Relaxed point defects in PtS2 (P-3m1)

Each is one defect in a periodic cell, named by the atoms that it adds and removes. Nearby atoms may have rearranged, and its site needn't be the most stable one. Unless it was free, the lattice is the bulk crystal's, which may come from another functional.

One S vacancy (Pt24S47), relaxed in r2SCAN:
71
Lattice="0 0 11.2343 10.6435 6.145 0 -10.6435 6.145 0" pbc="T T T"
Pt -5.305 3.072 0.001
Pt 5.305 3.072 0.001
Pt -3.539 6.131 0.001
Pt 3.539 6.131 0.001
Pt -1.766 9.232 0.001
Pt 1.766 9.232 0.001
S -3.497 2.044 1.222
S 3.497 2.044 1.222
S -5.323 5.121 1.234
S -1.745 5.079 1.222
S 1.745 5.079 1.222
S 5.323 5.121 1.234
S -8.891 5.167 1.222
S 8.891 5.167 1.222
S -3.548 8.193 1.223
S 0 8.192 1.234
S 3.548 8.193 1.223
S -1.769 1.027 4.401
S 1.769 1.027 4.401
S -7.097 4.098 4.397
S -3.545 4.095 4.399
S 0 4.09 4.401
S 3.545 4.095 4.399
S 7.097 4.098 4.397
S -5.324 7.169 4.397
S -1.773 7.167 4.397
S 1.773 7.167 4.397
S 5.324 7.169 4.397
S 0 10.245 4.399
Pt 0 0 5.639
Pt -5.322 3.072 5.631
Pt -1.774 3.072 5.639
Pt 1.774 3.072 5.639
Pt 5.322 3.072 5.631
Pt -7.096 6.145 5.634
Pt -3.547 6.145 5.631
Pt 0 6.145 5.634
Pt 3.547 6.145 5.631
Pt 7.096 6.145 5.634
Pt -1.774 9.218 5.631
Pt 1.774 9.218 5.631
S 0 2.048 6.874
S -5.321 5.12 6.864
S -1.776 5.123 6.868
S 1.776 5.123 6.868
S 5.321 5.12 6.864
S -7.093 8.193 6.868
S -3.548 8.193 6.863
S 0 8.194 6.864
S 3.548 8.193 6.863
S 7.093 8.193 6.868
S -1.775 11.263 6.868
S 1.775 11.263 6.868
S -1.757 1.034 9.985
S 1.757 1.034 9.985
S -7.094 4.095 10.004
S -3.547 4.096 10.011
S 0 4.077 9.985
S 3.547 4.096 10.011
S 7.094 4.095 10.004
S -5.319 7.168 10.004
S -1.774 7.172 10.004
S 1.774 7.172 10.004
S 5.319 7.168 10.004
S 0 10.242 10.011
Pt 0 0.056 11.182
Pt -1.725 3.044 11.182
Pt 1.725 3.044 11.182
Pt -7.103 6.149 11.221
Pt 0 6.136 11.221
Pt 7.103 6.149 11.221
